Relaxed structures: AlAs/AlAs0.75Sb0.25 on AlAs0.75Sb0.25(001)

Each layer is strained to the substrate's lattice, and an alloy is one quasirandom cell.

A superlattice of the two layers (Al48As42Sb6), relaxed in r2SCAN:
96
Lattice="8.1883 0 0 0 8.1883 0 0 0 33.9809" pbc="T T T"
Al 8.185 4.083 0.625
Al 0.021 0.008 0.664
Al 4.1 3.989 0.71
Al 4.074 0.096 0.753
As 2.024 0.02 2.109
As 6.164 0.018 2.072
As 2.026 4.072 2.058
As 6.165 4.071 2.063
Al 2.046 6.13 3.447
Al 6.144 6.138 3.437
Al 6.168 2.047 3.477
Al 2.022 2.057 3.487
As 4.097 2.05 4.838
As 4.097 6.137 4.828
As 8.187 6.137 4.836
As 8.187 2.05 4.886
Al 4.097 4.095 6.226
Al 8.187 4.104 6.244
Al 0.001 8.177 6.239
Al 4.095 8.186 6.221
As 2.052 4.098 7.618
As 6.138 4.098 7.618
As 2.052 8.184 7.618
As 6.138 8.185 7.617
Al 2.048 2.048 9.002
Al 6.141 2.05 9
Al 2.05 6.14 9.007
Al 6.14 6.139 9.004
As 4.097 2.051 10.389
As 8.186 2.052 10.389
As 4.097 6.137 10.389
As 8.187 6.138 10.389
Al 8.181 0 11.768
Al 0.001 4.095 11.786
Al 4.094 4.097 11.781
Al 4.103 8.186 11.763
As 2.051 8.185 13.127
As 2.051 4.099 13.175
As 6.138 4.099 13.173
As 6.138 8.185 13.164
Al 2.059 2.022 14.525
Al 6.131 2.046 14.548
Al 2.048 6.169 14.542
Al 6.14 6.144 14.565
As 0.012 2.024 15.892
As 4.084 2.026 15.943
As 0.011 6.166 15.941
As 4.082 6.166 15.949
Al 8.186 0.028 17.344
Al 0.083 4.07 17.253
Al 4.006 4.095 17.295
Al 4.1 0.003 17.382
As 2.029 0.023 18.739
As 2.024 4.07 18.738
As 6.164 0.031 18.788
Sb 6.159 4.078 18.792
Al 1.96 6.144 20.082
Al 2.038 2.041 20.174
Al 6.26 6.249 20.247
Al 6.148 1.955 20.333
As 4.034 2.028 21.648
As 0.059 2.032 21.659
As 0.077 6.158 21.659
Sb 4.051 6.152 21.651
Al 0.122 0.005 23.072
Al 3.984 3.989 23.133
Al 0.104 4.09 23.053
Al 3.968 0.097 23.154
As 2.023 0.015 24.614
Sb 6.157 0.013 24.599
As 2.025 4.079 24.608
Sb 6.157 4.079 24.6
Al 2.031 2.034 26.02
Al 2.045 6.155 26.002
Al 6.152 2.047 26.227
Al 6.137 6.14 26.205
As 0.064 2.029 27.498
As 4.029 2.03 27.502
As 0.06 6.159 27.499
As 4.028 6.159 27.501
Al 0.121 4.08 28.84
Al 0.035 0.017 28.917
Al 4.057 0 28.938
Al 3.964 4.095 28.863
As 6.157 0.026 30.295
Sb 6.151 4.08 30.312
As 2.03 0.016 30.358
As 2.027 4.074 30.367
Al 1.953 6.145 31.713
Al 6.143 1.949 31.844
Al 2.04 2.036 31.794
Al 6.249 6.253 31.763
As 0.011 2.025 33.22
As 4.08 2.021 33.22
As 0.02 6.161 33.231
Sb 4.087 6.157 33.226
